Relaxed structures from a DFT study of anatase TiO2 with 4 Sc for Ti and 2 O vacancies in 8 formula units; lowest arrangement found, stress-free

They can include metastable forms, forms that only their symmetry keeps from distorting, and reference structures, such as a clean host or a free molecule. Many lattices were held, and may come from another functional. Learned potentials proposed many of the starting structures, and made any amorphous part.

A crystal, started in the anatase structure (Sc2Ti2O7), loosely relaxed in PBEsol with the lattice free:
{"group": "P2_1", "cell": {"a": 5.159, "b": 10.248, "c": 5.455, "beta": 96.4}, "sites": [["O", "2a", 0.1019, 0.157, 0.0924], ["O", "2a", 0.1102, 0.9012, 0.1098], ["O", "2a", 0.1422, 0.0742, 0.5621], ["O", "2a", 0.1972, 0.3647, 0.5061], ["O", "2a", 0.3795, 0.5824, 0.8096], ["O", "2a", 0.4075, 0.6643, 0.2663], ["O", "2a", 0.4132, 0.837, 0.8067], ["Sc", "2a", 0.3322, 0.0262, 0.8929], ["Sc", "2a", 0.3799, 0.2106, 0.3991], ["Ti", "2a", 0.0768, 0.4908, 0.6708], ["Ti", "2a", 0.2176, 0.7367, 0.0045]]}

A crystal, started in the anatase structure (14 O, 4 Sc and 4 Ti atoms), loosely relaxed in PBEsol with the lattice free:
22
Lattice="3.63 3.9189 0.1662 3.4934 -3.7821 -0.165 0.0009 -0.4149 -10.2465" pbc="T T T"
O 3.655 0.569 -9.264
O 3.226 -2.135 -9.127
O 3.823 2.9 -8.474
Sc 3.516 -3.174 -7.508
Ti 3.751 1.287 -7.547
O 5.172 0.425 -6.783
O 2.089 0.881 -6.825
O 3.411 -1.58 -6.068
O 3.864 2.77 -5.9
Sc 5.341 -1.351 -5.491
Ti 1.919 -0.908 -5.245
O 2.018 0.597 -4.212
O 5.391 1.851 -3.741
O 5.089 -0.838 -3.552
Ti 5.275 0.6 -2.447
Sc 1.705 1.133 -2.248
O 3.301 -3.191 -1.856
O 3.719 1.207 -1.603
O 1.927 -0.594 -1.025
O 5.127 -1.027 -0.945
Sc 3.695 2.829 -0.209
Ti 3.506 -0.523 -0.106

A crystal, started in the anatase structure (Sc2Ti2O7), loosely relaxed in PBEsol with the lattice free:
{"group": "P-1", "cell": {"a": 5.278, "b": 5.311, "c": 10.271, "alpha": 88.07, "beta": 87.15, "gamma": 84.14}, "sites": [["O", "2i", 0.09, 0.7778, 0.4537], ["O", "2i", 0.0975, 0.8461, 0.7494], ["O", "2i", 0.2306, 0.52, 0.2186], ["O", "2i", 0.2457, 0.5499, 0.9665], ["O", "2i", 0.2719, 0.0734, 0.0416], ["O", "2i", 0.4247, 0.2242, 0.7183], ["O", "2i", 0.4514, 0.2695, 0.4612], ["Sc", "2i", 0.238, 0.0116, 0.5944], ["Sc", "2i", 0.474, 0.7422, 0.0922], ["Ti", "2i", 0.0471, 0.3123, 0.1211], ["Ti", "2i", 0.3537, 0.5865, 0.3788]]}

A crystal, started in the anatase structure (Sc2Ti2O7), relaxed in PBEsol with the lattice free:
{"group": "C2/m", "cell": {"a": 6.334, "b": 8.861, "c": 5.158, "beta": 100.23}, "sites": [["O", "2c", 0, 0, 0.5], ["O", "4i", 0.0678, 0.5, 0.268], ["O", "8j", 0.2285, 0.1727, 0.199], ["Sc", "4g", 0, 0.3128, 0], ["Ti", "4i", 0.2449, 0.5, 0.6056]]}

A crystal, started in the anatase structure (Sc2Ti2O7), relaxed in r2SCAN+rVV10 with the lattice free:
{"group": "C2/m", "cell": {"a": 6.36, "b": 8.848, "c": 5.154, "beta": 100.28}, "sites": [["O", "2c", 0, 0, 0.5], ["O", "4i", 0.0681, 0.5, 0.2678], ["O", "8j", 0.2297, 0.1733, 0.2013], ["Sc", "4g", 0, 0.3121, 0], ["Ti", "4i", 0.2454, 0.5, 0.6038]]}

A crystal, started in the anatase structure (Sc2Ti2O7), relaxed in LDA with the lattice free:
{"group": "C2/m", "cell": {"a": 6.286, "b": 8.757, "c": 5.114, "beta": 100.06}, "sites": [["O", "2a", 0, 0, 0], ["O", "4i", 0.0669, 0.5, 0.767], ["O", "8j", 0.2295, 0.174, 0.7005], ["Sc", "4h", 0, 0.3124, 0.5], ["Ti", "4i", 0.2436, 0.5, 0.1043]]}
